Relaxed crystal structures

AgCd30CmTe24S8 (Cm), relaxed in r2SCAN+rVV10:
{"group": "Cm", "cell": {"a": 17.885, "b": 18.091, "c": 12.604, "beta": 90.52}, "sites": [["Cm", "2a", 0.0412, 0, 0.0606], ["Cd", "2a", 0.4985, 0, 0.0223], ["Cd", "4b", 0.0002, 0.2578, 0.0238], ["Cd", "2a", 0.0001, 0, 0.5253], ["Cd", "2a", 0.4988, 0, 0.5285], ["Cd", "4b", -0.0034, 0.2526, 0.5316], ["Ag", "2a", 0.2336, 0, -0.0018], ["Cd", "2a", 0.758, 0, 0.0003], ["Cd", "4b", 0.2495, 0.2482, 0.0007], ["Cd", "2a", 0.2474, 0, 0.4921], ["Cd", "2a", 0.7523, 0, 0.5014], ["Cd", "4b", 0.2557, 0.2544, 0.5063], ["Cd", "4b", 0.1199, 0.137, 0.2595], ["Cd", "4b", 0.8837, 0.1272, 0.2493], ["Cd", "4b", 0.3806, 0.1231, 0.2436], ["Cd", "4b", 0.6155, 0.1233, 0.2505], ["Cd", "4b", 0.118, 0.1311, 0.7372], ["Cd", "4b", 0.8916, 0.1201, 0.7615], ["Cd", "4b", 0.3854, 0.1193, 0.755], ["Cd", "4b", 0.6179, 0.1227, 0.7489], ["Te", "4b", 0.2446, 0.1225, 0.1287], ["Te", "4b", 0.7491, 0.1257, 0.1314], ["Te", "4b", 0.2532, 0.1244, 0.6266], ["Te", "4b", 0.7561, 0.1216, 0.6401], ["Te", "2a", 0.1146, 0, 0.3709], ["Te", "2a", 0.8812, 0, 0.3767], ["Te", "2a", 0.3808, 0, 0.379], ["Te", "2a", 0.6191, 0, 0.3851], ["Te", "4b", 0.1201, 0.2572, 0.3935], ["Te", "4b", 0.8817, 0.2523, 0.3786], ["Te", "2a", 0.1191, 0, 0.855], ["Te", "2a", 0.9004, 0, 0.9058], ["Te", "2a", 0.3716, 0, 0.8921], ["Te", "2a", 0.6228, 0, 0.8848], ["Te", "4b", 0.1185, 0.2508, 0.8778], ["Te", "4b", 0.8801, 0.2511, 0.8803], ["S", "4b", 0.0024, 0.1357, 0.1347], ["S", "4b", 0.4996, 0.1223, 0.1314], ["S", "4b", -0.002, 0.1251, 0.6268], ["S", "4b", 0.4996, 0.1231, 0.6335]]}

Cd31CmAsTe23S8 (Cm), relaxed in r2SCAN+rVV10:
{"group": "Cm", "cell": {"a": 17.976, "b": 18.076, "c": 12.566, "beta": 90.03}, "sites": [["Cm", "2a", 0.0076, 0, 0.045], ["Cd", "2a", 0.4975, 0, 0.0267], ["Cd", "4b", 0.0018, 0.2589, 0.0228], ["Cd", "2a", 0.0007, 0, 0.5269], ["Cd", "2a", 0.4995, 0, 0.5284], ["Cd", "4b", 0.0004, 0.2494, 0.5315], ["Cd", "2a", 0.2359, 0, 0.9846], ["Cd", "2a", 0.7497, 0, 0.0005], ["Cd", "4b", 0.2495, 0.2491, -0.0015], ["Cd", "2a", 0.2479, 0, 0.4997], ["Cd", "2a", 0.7527, 0, 0.4969], ["Cd", "4b", 0.2502, 0.2491, 0.5066], ["Cd", "4b", 0.12, 0.1303, 0.2521], ["Cd", "4b", 0.8835, 0.1299, 0.2525], ["Cd", "4b", 0.3829, 0.124, 0.2491], ["Cd", "4b", 0.6161, 0.1241, 0.2501], ["Cd", "4b", 0.1135, 0.1147, 0.7608], ["Cd", "4b", 0.8869, 0.1259, 0.7485], ["Cd", "4b", 0.3833, 0.1229, 0.7482], ["Cd", "4b", 0.6158, 0.1245, 0.7487], ["Te", "4b", 0.2502, 0.1227, 0.1281], ["Te", "4b", 0.7504, 0.1259, 0.132], ["Te", "4b", 0.2468, 0.1233, 0.6358], ["Te", "4b", 0.7517, 0.1232, 0.6336], ["Te", "2a", 0.1175, 0, 0.3757], ["Te", "2a", 0.8835, 0, 0.3762], ["Te", "2a", 0.3803, 0, 0.3831], ["Te", "2a", 0.6193, 0, 0.3834], ["Te", "4b", 0.1196, 0.2527, 0.3859], ["Te", "4b", 0.8808, 0.2528, 0.3859], ["As", "2a", 0.111, 0, 0.8833], ["Te", "2a", 0.8831, 0, 0.883], ["Te", "2a", 0.3769, 0, 0.8843], ["Te", "2a", 0.618, 0, 0.8827], ["Te", "4b", 0.1194, 0.2492, 0.8775], ["Te", "4b", 0.8813, 0.251, 0.8802], ["S", "4b", 0.0011, 0.1373, 0.1348], ["S", "4b", 0.4999, 0.1222, 0.133], ["S", "4b", 0.0017, 0.1238, 0.6306], ["S", "4b", 0.4998, 0.1245, 0.6312]]}

Cd31CmSbTe23S8 (Cm), relaxed in r2SCAN+rVV10:
{"group": "Cm", "cell": {"a": 18.01, "b": 18.125, "c": 12.574, "beta": 89.69}, "sites": [["Cm", "2a", -0.0168, 0, 0.0582], ["Cd", "2a", 0.4967, 0, 0.0278], ["Cd", "4b", 0.0018, 0.2591, 0.0227], ["Cd", "2a", 0.0009, 0, 0.5264], ["Cd", "2a", 0.4996, 0, 0.5284], ["Cd", "4b", 0.0006, 0.2506, 0.5307], ["Cd", "2a", 0.2399, 0, 0.9934], ["Cd", "2a", 0.7477, 0, -0.0013], ["Cd", "4b", 0.2501, 0.2493, -0.0015], ["Cd", "2a", 0.2478, 0, 0.5021], ["Cd", "2a", 0.7529, 0, 0.4943], ["Cd", "4b", 0.2477, 0.2476, 0.5072], ["Cd", "4b", 0.12, 0.129, 0.2509], ["Cd", "4b", 0.8828, 0.1326, 0.2553], ["Cd", "4b", 0.3841, 0.1242, 0.2512], ["Cd", "4b", 0.6166, 0.1242, 0.2494], ["Cd", "4b", 0.1098, 0.1177, 0.7607], ["Cd", "4b", 0.8848, 0.128, 0.7444], ["Cd", "4b", 0.3823, 0.1228, 0.7485], ["Cd", "4b", 0.6151, 0.1236, 0.7483], ["Te", "4b", 0.2523, 0.1247, 0.131], ["Te", "4b", 0.7517, 0.1252, 0.1315], ["Te", "4b", 0.2454, 0.1231, 0.638], ["Te", "4b", 0.7501, 0.1234, 0.6304], ["Te", "2a", 0.1187, 0, 0.3765], ["Te", "2a", 0.8848, 0, 0.3739], ["Te", "2a", 0.3803, 0, 0.3844], ["Te", "2a", 0.6194, 0, 0.3823], ["Te", "4b", 0.1192, 0.2522, 0.384], ["Te", "4b", 0.8798, 0.2539, 0.389], ["Sb", "2a", 0.1047, 0, 0.8968], ["Te", "2a", 0.8775, 0, 0.8737], ["Te", "2a", 0.3776, 0, 0.8845], ["Te", "2a", 0.6166, 0, 0.8827], ["Te", "4b", 0.1203, 0.2513, 0.8783], ["Te", "4b", 0.882, 0.2509, 0.8796], ["S", "4b", 0.0006, 0.1387, 0.1372], ["S", "4b", 0.5004, 0.1222, 0.1335], ["S", "4b", 0.0004, 0.1248, 0.6279], ["S", "4b", 0.4994, 0.1241, 0.6314]]}

Cd31CmPTe23S8 (Cm), relaxed in r2SCAN+rVV10:
{"group": "Cm", "cell": {"a": 17.953, "b": 18.054, "c": 12.559, "beta": 90.11}, "sites": [["Cm", "2a", 0.0153, 0, 0.041], ["Cd", "2a", 0.4977, 0, 0.0264], ["Cd", "4b", 0.0019, 0.2587, 0.0228], ["Cd", "2a", 0.0006, 0, 0.5272], ["Cd", "2a", 0.4995, 0, 0.5284], ["Cd", "4b", 0.0006, 0.2489, 0.5318], ["Cd", "2a", 0.2344, 0, 0.9809], ["Cd", "2a", 0.7511, 0, 0.0004], ["Cd", "4b", 0.2491, 0.249, -0.0016], ["Cd", "2a", 0.2479, 0, 0.4997], ["Cd", "2a", 0.7528, 0, 0.4973], ["Cd", "4b", 0.2506, 0.2493, 0.5068], ["Cd", "4b", 0.1197, 0.1304, 0.2521], ["Cd", "4b", 0.8841, 0.1293, 0.2515], ["Cd", "4b", 0.3824, 0.124, 0.2485], ["Cd", "4b", 0.6161, 0.124, 0.2499], ["Cd", "4b", 0.114, 0.1121, 0.7629], ["Cd", "4b", 0.8875, 0.1254, 0.7497], ["Cd", "4b", 0.3833, 0.123, 0.7479], ["Cd", "4b", 0.616, 0.1248, 0.7489], ["Te", "4b", 0.2494, 0.1218, 0.1269], ["Te", "4b", 0.7504, 0.126, 0.1318], ["Te", "4b", 0.2465, 0.1233, 0.636], ["Te", "4b", 0.7521, 0.1231, 0.6343], ["Te", "2a", 0.1173, 0, 0.3756], ["Te", "2a", 0.8834, 0, 0.3765], ["Te", "2a", 0.3801, 0, 0.3828], ["Te", "2a", 0.6193, 0, 0.3835], ["Te", "4b", 0.1197, 0.2527, 0.386], ["Te", "4b", 0.8809, 0.2525, 0.3853], ["P", "2a", 0.1135, 0, 0.8807], ["Te", "2a", 0.8859, 0, 0.8856], ["Te", "2a", 0.3766, 0, 0.8841], ["Te", "2a", 0.6186, 0, 0.8827], ["Te", "4b", 0.119, 0.2482, 0.8769], ["Te", "4b", 0.8811, 0.2511, 0.8803], ["S", "4b", 0.0014, 0.1364, 0.1332], ["S", "4b", 0.4997, 0.1222, 0.1329], ["S", "4b", 0.0024, 0.1234, 0.6318], ["S", "4b", 0.4999, 0.1246, 0.631]]}

Cd4Te3S (Pmm2), relaxed in r2SCANh:
{"group": "Pmm2", "cell": {"a": 4.509, "b": 9.047, "c": 6.34}, "sites": [["Cd", "1a", 0, 0, 0], ["Cd", "1b", 0, 0.5, 0.0534], ["Cd", "2h", 0.5, 0.2698, 0.4982], ["Te", "1c", 0.5, 0, 0.2663], ["Te", "2g", 0, 0.2622, 0.7641], ["S", "1d", 0.5, 0.5, 0.2616]]}

Cd31CmAsTe24S7 (Cm), relaxed in r2SCAN+rVV10:
{"group": "Cm", "cell": {"a": 18.072, "b": 18.04, "c": 12.667, "beta": 90.36}, "sites": [["Cm", "2a", -0.0123, 0, 0.0315], ["Cd", "2a", 0.2565, 0, 0.0276], ["Cd", "2a", 0.4993, 0, 0.0261], ["Cd", "2a", 0.7415, 0, 0.0273], ["Cd", "2a", 0, 0, 0.5261], ["Cd", "2a", 0.2517, 0, 0.5248], ["Cd", "2a", 0.5007, 0, 0.5273], ["Cd", "2a", 0.7493, 0, 0.5298], ["Cd", "4b", 0.0015, 0.2511, 0.0025], ["Cd", "4b", 0.2494, 0.2492, -0.001], ["Cd", "4b", 0.0004, 0.2496, 0.4998], ["Cd", "4b", 0.2487, 0.2487, 0.5011], ["Cd", "4b", 0.1252, 0.1114, 0.2454], ["Cd", "4b", 0.3742, 0.1156, 0.2503], ["Cd", "4b", 0.6232, 0.1156, 0.2494], ["Cd", "4b", 0.8716, 0.1193, 0.259], ["Cd", "4b", 0.1309, 0.1145, 0.7464], ["Cd", "4b", 0.3771, 0.1157, 0.7464], ["Cd", "4b", 0.6258, 0.1153, 0.7503], ["Cd", "4b", 0.8732, 0.1163, 0.7449], ["Te", "4b", 0.1266, 0.2507, 0.1343], ["Te", "4b", 0.3754, 0.2506, 0.1325], ["Te", "4b", 0.125, 0.2502, 0.634], ["Te", "4b", 0.3753, 0.2499, 0.6304], ["Te", "4b", 0.001, 0.1191, 0.382], ["Te", "4b", 0.2496, 0.1195, 0.3817], ["Te", "4b", 0.4997, 0.119, 0.3828], ["Te", "4b", 0.7465, 0.1192, 0.3861], ["Te", "4b", 0.0017, 0.1228, 0.8728], ["Te", "4b", 0.2544, 0.1189, 0.8798], ["Te", "4b", 0.5011, 0.119, 0.8816], ["Te", "4b", 0.7514, 0.1184, 0.8824], ["As", "2a", 0.1282, 0, 0.1178], ["S", "2a", 0.3791, 0, 0.1328], ["S", "2a", 0.6217, 0, 0.1327], ["S", "2a", 0.8601, 0, 0.1446], ["S", "2a", 0.1263, 0, 0.6282], ["S", "2a", 0.3764, 0, 0.6294], ["S", "2a", 0.625, 0, 0.6322], ["S", "2a", 0.8753, 0, 0.6298]]}

Cd31CmAsTe23S8 (Cm), relaxed in r2SCAN+rVV10:
{"group": "Cm", "cell": {"a": 12.577, "b": 36.131, "c": 10.97, "beta": 124.97}, "sites": [["Cm", "2a", 0.0462, 0, 0.0109], ["Cd", "2a", 0.5235, 0, 0.9951], ["Cd", "2a", 0.2191, 0, 0.4746], ["Cd", "2a", 0.7483, 0, 0.4954], ["As", "2a", 0.9943, 0, 0.2236], ["Te", "2a", 0.7606, 0, 0.7606], ["Te", "2a", 0.4945, 0, 0.2335], ["Te", "2a", 0.258, 0, 0.7566], ["S", "4b", 0.1354, 0.068, 0.0012], ["S", "4b", 0.6318, 0.0617, 0.002], ["Te", "4b", 0.3779, 0.0608, 0.5003], ["Te", "4b", 0.8819, 0.0622, 0.4944], ["Cd", "4b", 0.3711, 0.0646, 0.2391], ["Cd", "4b", 0.1329, 0.0637, 0.7638], ["Cd", "4b", 0.8729, 0.0572, 0.2263], ["Cd", "4b", 0.629, 0.0627, 0.7684], ["Cd", "4b", 0.0259, 0.1293, 0.0033], ["Cd", "4b", 0.5301, 0.1239, 0.0006], ["Cd", "4b", 0.2497, 0.1248, 0.4971], ["Cd", "4b", 0.7537, 0.1248, 0.5012], ["Te", "4b", 0.5037, 0.1262, 0.2388], ["Te", "4b", 0.2652, 0.1256, 0.7621], ["Te", "4b", 0.9981, 0.124, 0.2383], ["Te", "4b", 0.7627, 0.1243, 0.7618], ["S", "4b", 0.1326, 0.1894, 0.0004], ["S", "4b", 0.6312, 0.1866, -0.0001], ["Te", "4b", 0.3832, 0.1874, 0.5001], ["Te", "4b", 0.8841, 0.1878, 0.5013], ["Cd", "4b", 0.3662, 0.1884, 0.2318], ["Cd", "4b", 0.1359, 0.1879, 0.7696], ["Cd", "4b", 0.8651, 0.1869, 0.2313], ["Cd", "4b", 0.6348, 0.1869, 0.7692], ["Cd", "4b", 0.0289, 0.2515, 0.0001], ["Cd", "4b", 0.2502, 0.2498, 0.5006], ["Te", "4b", 0.5013, 0.2507, 0.2373], ["Te", "4b", 0.2641, 0.2505, 0.7636]]}

Cd31CmPTe23S8 (Cm), relaxed in r2SCAN:
{"group": "Cm", "cell": {"a": 18.058, "b": 18.136, "c": 12.658, "beta": 90.07}, "sites": [["Cm", "2a", 0.0122, 0, 0.0353], ["Cd", "2a", 0.4975, 0, 0.0253], ["Cd", "4b", 0.0017, 0.2578, 0.0228], ["Cd", "2a", 0.0007, 0, 0.5271], ["Cd", "2a", 0.4996, 0, 0.5276], ["Cd", "4b", 0.0008, 0.2489, 0.5304], ["Cd", "2a", 0.2346, 0, 0.9815], ["Cd", "2a", 0.7499, 0, 0.0007], ["Cd", "4b", 0.2492, 0.249, -0.0011], ["Cd", "2a", 0.2486, 0, 0.5013], ["Cd", "2a", 0.7521, 0, 0.4981], ["Cd", "4b", 0.2504, 0.2489, 0.5054], ["Cd", "4b", 0.1197, 0.1293, 0.2519], ["Cd", "4b", 0.8839, 0.1287, 0.2517], ["Cd", "4b", 0.3826, 0.1238, 0.2483], ["Cd", "4b", 0.6158, 0.1241, 0.2496], ["Cd", "4b", 0.114, 0.1121, 0.7629], ["Cd", "4b", 0.8866, 0.1263, 0.7477], ["Cd", "4b", 0.3835, 0.1232, 0.7481], ["Cd", "4b", 0.6155, 0.1253, 0.7491], ["Te", "4b", 0.2495, 0.1219, 0.1271], ["Te", "4b", 0.7504, 0.1258, 0.1318], ["Te", "4b", 0.2469, 0.1237, 0.636], ["Te", "4b", 0.7512, 0.1238, 0.6332], ["Te", "2a", 0.1181, 0, 0.3775], ["Te", "2a", 0.883, 0, 0.3778], ["Te", "2a", 0.3801, 0, 0.3827], ["Te", "2a", 0.6193, 0, 0.3829], ["Te", "4b", 0.1197, 0.2522, 0.3847], ["Te", "4b", 0.881, 0.2523, 0.3845], ["P", "2a", 0.1143, 0, 0.8806], ["Te", "2a", 0.883, 0, 0.8817], ["Te", "2a", 0.3765, 0, 0.8836], ["Te", "2a", 0.6184, 0, 0.882], ["Te", "4b", 0.1192, 0.2481, 0.8778], ["Te", "4b", 0.881, 0.2509, 0.8806], ["S", "4b", 0.0014, 0.1346, 0.1332], ["S", "4b", 0.4997, 0.1225, 0.1324], ["S", "4b", 0.0023, 0.1237, 0.632], ["S", "4b", 0.4998, 0.1248, 0.631]]}
